Relaxed structures: I4/mmm NbGa3(001) on P2/c YTaO4(001)

2 cells of NbGa3(001) on 1 of YTaO4(001), with [1-10] along [100]; the film is strained by +1.6% and −4.4% in the plane and +0.9% along its normal. The learned potential PET-MAD placed the film on the substrate, for up to three pairs of terminations. DFT then relaxed up to 6 Å on each side of the interface, with the rest of the substrate held and the rest of the film rigid, and the same atoms of each slab alone.

The interface (18 Ga, 6 Nb, 28 O, 7 Ta and 7 Y atoms), relaxed in r2SCAN+rVV10:
66
Lattice="5.1082 0 0 0 5.4317 0 0 0 44.8" pbc="T T F"
O 0.202 2.719 6.889
O 3.307 0.319 7.06
Ta 4.409 1.507 7.936
Y 1.83 4.14 7.978
O 0.621 0.375 8.687
O 3.093 2.471 9.028
O 0.446 2.992 9.498
O 3.041 5.033 9.753
Y 1.645 1.291 10.579
Ta 4.214 3.819 10.59
O 0.248 5.043 11.396
O 2.868 3.033 11.804
O 0.135 2.419 12.015
O 2.726 0.444 12.431
Ta 3.907 1.658 13.224
Y 1.353 4.16 13.224
O 5.089 0.444 14.016
O 2.576 2.378 14.499
O 4.938 3.053 14.578
O 2.425 4.988 15.06
Y 1.053 1.271 15.853
Ta 3.607 3.774 15.853
O 4.788 4.988 16.646
O 2.275 3.053 17.128
O 4.637 2.378 17.207
O 2.124 0.444 17.689
Ta 3.306 1.658 18.482
Y 0.752 4.16 18.482
O 4.488 0.444 19.275
O 1.963 2.43 19.688
O 4.347 3.02 19.908
O 1.851 5.058 20.313
Y 0.458 1.298 21.136
Ta 2.982 3.813 21.1
O 4.173 5.011 21.93
O 1.655 2.996 22.192
O 4.102 2.405 22.724
O 1.513 0.454 23.073
Y 0.255 4.146 23.717
Ta 2.802 1.542 23.874
O 3.95 0.214 24.58
O 1.869 2.975 24.685
Ga 1.518 0.201 26.586
Ga 4.196 2.974 26.593
Nb 4.08 0.255 26.741
Nb 1.629 2.925 26.788
Ga 0.287 1.582 28.905
Ga 2.843 1.581 28.907
Ga 0.287 4.303 28.893
Ga 2.844 4.305 28.914
Nb 1.57 0.231 31.145
Ga 4.124 0.227 31.104
Ga 1.567 2.947 31.104
Nb 4.121 2.944 31.142
Ga 0.291 1.586 33.344
Ga 2.846 1.586 33.342
Ga 0.292 4.302 33.342
Ga 2.845 4.302 33.344
Nb 4.121 0.227 35.456
Nb 1.567 2.943 35.456
Ga 1.567 0.228 35.674
Ga 4.121 2.944 35.674
Ga 0.288 1.583 37.815
Ga 2.841 1.591 37.843
Ga 0.286 4.307 37.843
Ga 2.843 4.299 37.815

The strained slab of I4/mmm NbGa3(001) alone (18 Ga and 6 Nb atoms), relaxed in r2SCAN+rVV10:
24
Lattice="5.1082 0 0 0 5.4317 0 0 0 25.6" pbc="T T F"
Ga 1.575 0.183 7.093
Ga 4.129 2.899 7.102
Nb 4.129 0.184 7.61
Nb 1.575 2.9 7.61
Ga 0.298 1.542 9.666
Ga 2.852 1.542 9.668
Ga 0.299 4.259 9.668
Ga 2.852 4.258 9.666
Ga 4.129 0.184 11.824
Ga 1.575 2.9 11.821
Nb 1.575 0.184 11.953
Nb 4.129 2.9 11.955
Ga 0.298 1.542 14.129
Ga 2.852 1.542 14.127
Ga 0.298 4.258 14.127
Ga 2.852 4.258 14.129
Nb 4.128 0.184 16.241
Nb 1.573 2.9 16.241
Ga 1.573 0.185 16.459
Ga 4.127 2.901 16.459
Ga 0.295 1.54 18.6
Ga 2.847 1.547 18.628
Ga 0.293 4.263 18.628
Ga 2.849 4.256 18.6

The interface (18 Ga, 6 Nb, 28 O, 7 Ta and 7 Y atoms), relaxed in r2SCAN+rVV10:
66
Lattice="5.1082 0 0 0 5.4317 0 0 0 44.8" pbc="T T F"
O 0.202 2.719 6.899
O 3.307 0.319 7.07
Ta 4.409 1.507 7.946
Y 1.83 4.14 7.988
O 0.621 0.375 8.697
O 3.093 2.471 9.038
O 0.446 2.992 9.509
O 3.041 5.033 9.763
Y 1.645 1.291 10.589
Ta 4.214 3.819 10.6
O 0.248 5.043 11.407
O 2.868 3.033 11.814
O 0.135 2.419 12.025
O 2.726 0.444 12.441
Ta 3.907 1.658 13.234
Y 1.353 4.16 13.234
O 5.089 0.444 14.027
O 2.576 2.378 14.509
O 4.938 3.053 14.588
O 2.425 4.988 15.07
Y 1.053 1.271 15.863
Ta 3.607 3.774 15.863
O 4.788 4.988 16.656
O 2.275 3.053 17.138
O 4.637 2.378 17.217
O 2.124 0.444 17.7
Ta 3.306 1.658 18.492
Y 0.752 4.16 18.492
O 4.488 0.444 19.285
O 1.965 2.415 19.715
O 4.344 3.026 19.906
O 1.846 5.033 20.32
Y 0.457 1.295 21.136
Ta 2.987 3.802 21.119
O 4.185 5.009 21.92
O 1.662 2.99 22.254
O 4.072 2.424 22.687
O 1.548 0.426 22.999
Y 0.234 4.169 23.724
Ta 2.755 1.572 23.844
O 3.937 0.271 24.571
O 1.658 2.81 24.78
Ga 1.481 0.165 26.605
Ga 4.05 0.201 26.575
Ga 4.104 2.922 26.563
Ga 1.526 2.902 26.718
Ga 2.8 1.536 28.721
Nb 0.241 1.543 28.777
Ga 0.243 4.266 28.78
Nb 2.803 4.258 28.764
Ga 1.523 0.186 30.987
Ga 4.075 0.179 30.999
Ga 1.523 2.898 30.997
Ga 4.075 2.893 30.985
Nb 2.799 1.538 33.136
Nb 0.245 4.253 33.136
Ga 0.244 1.539 33.289
Ga 2.798 4.255 33.289
Ga 1.524 0.186 35.416
Ga 4.077 0.183 35.419
Ga 1.523 2.899 35.419
Ga 4.078 2.902 35.416
Nb 0.244 1.54 37.455
Nb 2.798 4.256 37.455
Ga 2.8 1.533 37.915
Ga 0.245 4.249 37.915

The strained slab of I4/mmm NbGa3(001) alone (18 Ga and 6 Nb atoms), relaxed in r2SCAN+rVV10:
24
Lattice="5.1082 0 0 0 5.4317 0 0 0 25.6" pbc="T T F"
Ga 1.518 0.147 7.206
Ga 4.071 0.146 7.208
Ga 1.519 2.864 7.208
Ga 4.073 2.863 7.204
Ga 2.795 1.505 9.357
Ga 0.241 4.221 9.357
Nb 0.241 1.505 9.45
Nb 2.795 4.221 9.45
Ga 1.518 0.147 11.65
Ga 4.072 2.863 11.65
Ga 4.072 0.147 11.65
Ga 1.518 2.863 11.651
Nb 2.795 1.505 13.797
Nb 0.241 4.22 13.797
Ga 0.241 1.506 13.951
Ga 2.795 4.221 13.951
Ga 1.521 0.153 16.078
Ga 4.074 0.15 16.081
Ga 1.52 2.866 16.081
Ga 4.075 2.869 16.078
Nb 0.24 1.507 18.116
Nb 2.794 4.223 18.116
Ga 2.796 1.5 18.577
Ga 0.242 4.216 18.577
